CaCdH2O2F2 (Pm)

CaCdH2O2F2 was derived from CaHOF (Pmn21; itself a constructed crystal) by replacing 50% of the Ca by Cd in an ordered pattern.

The geometry is from r2SCAN (our DFT code, 500 eV cutoff) under symmetry constraints. Single-point runs followed with the hybrid HSE06 (VASP). Values from PBEsol (our DFT code) and the machine-learned potential SevenNet-0 follow a separate relaxation.

Computing times, on virtual CPUs of a shared AMD EPYC server
Method | k-points | One run
r2SCAN (our DFT code) | 8×5×6 | 59 s on 1 CPU
PBEsol (our DFT code) | 8×5×6 | 40 s on 1 CPU
r2SCAN+D3(BJ) (our DFT code) | 8×5×6 | 38 s on 1 CPU
rMS-RPBEl (VASP) | 8×5×6 | not given
HISS (our DFT code) | 4×3×3 | 39 s on 1 CPU
HSE06 (VASP) | 4×3×3 | not given
HSE06+BSE (VASP) | 9×6×7 | not given
SevenNet-0 | n/a | under 1 s on 1 CPU
One run is the wall time to compute the 8-atom cell from scratch, at fixed geometry with those k-points, plus any analysis of its bands, orbitals and charges, which differs between methods. The time of a method with +BSE in its name includes its semilocal bands and screening, but not the run whose gap it borrows.

The crystal is monoclinic (Pm). Its primitive cell in POSCAR format:
CaCdH2O2F2
1.0
3.5003 0 0
0 5.5445 -0.0162
0 -0.0141 4.8693
H O F Cd Ca
2 2 2 1 1
Direct
0 0.7773 0.9299
0.5 0.2276 0.4349
0 0.8841 0.7722
0.5 0.123 0.2738
0 0.6015 0.2413
0.5 0.4033 0.7497
0 0.2316 0.0073
0.5 0.7518 0.4964

Ca has 3 F at 2.30 and 3 O at 2.32 to 2.33 Å; Cd has 3 F at 2.34 to 2.36 and 3 O at 2.24 to 2.26 Å.

Property | Method and value
Band gap (eV) | r2SCAN gives 3.83, HSE06 gives 5.02, PBEsol gives 3.15
Formation energy (eV/atom) | r2SCAN gives −2.262, PBEsol gives −2.120, SevenNet-0 gives −2.110
Volume per atom (Å³) | r2SCAN gives 11.81, PBEsol gives 11.65, SevenNet-0 gives 12.38
Mean static permittivity | r2SCAN gives 7.2, PBEsol gives 7.8
Bulk modulus (GPa) | PBEsol gives 76, SevenNet-0 gives 64
Harmonic-mean electron mass (m_e) | r2SCAN gives 0.489, PBEsol gives 0.475
Mean electronic permittivity | r2SCAN gives 2.57, PBEsol gives 2.79

In r2SCAN the gap is nearly direct; the valence edge is mainly O p. Local-orbital LDA in the program SIESTA disagrees on the bulk modulus, giving 96 GPa. Excitons were added by the Bethe-Salpeter equation (HSE06+BSE, in VASP), on r2SCAN bands moved rigidly to the gap of HSE06. In tests, such excitons' binding energies lay 10 to 90% above those of published calculations. The ions are held still. In a polar crystal their screening weakens the real binding, at times severalfold if it is well under 1 eV. The equation's k-mesh and limited bands can put its refractive index 5% off, or 10% near the absorption edge. HSE06's gap is often 1 to 3 eV too narrow in a wide-gap crystal, and about 1 eV in a thin film, which puts the excitons too low by as much, and an index up to 15% too high. In HSE06+BSE, the lowest direct exciton's binding energy is 1.12 eV, the lowest bright exciton's energy is 3.94 eV and the mean refractive index at 589 nm is 1.65. The binding energy counts from the smallest direct gap, and that exciton is bright. The cohesive energies that follow leave out zero-point motion and spin-orbit coupling. Auxiliary-field quantum Monte Carlo (AFQMC, in our DFT code with VASP) gives a cohesive energy of 4.11 ± 0.10 eV/atom at the r2SCAN geometry, while PBEsol gives 4.29, r2SCAN gives 4.16, Hartree-Fock gives 2.86 and the RPA on Hartree-Fock's orbitals gives 3.86.

At 0 K, r2SCAN finds no imaginary vibration at the zone centre.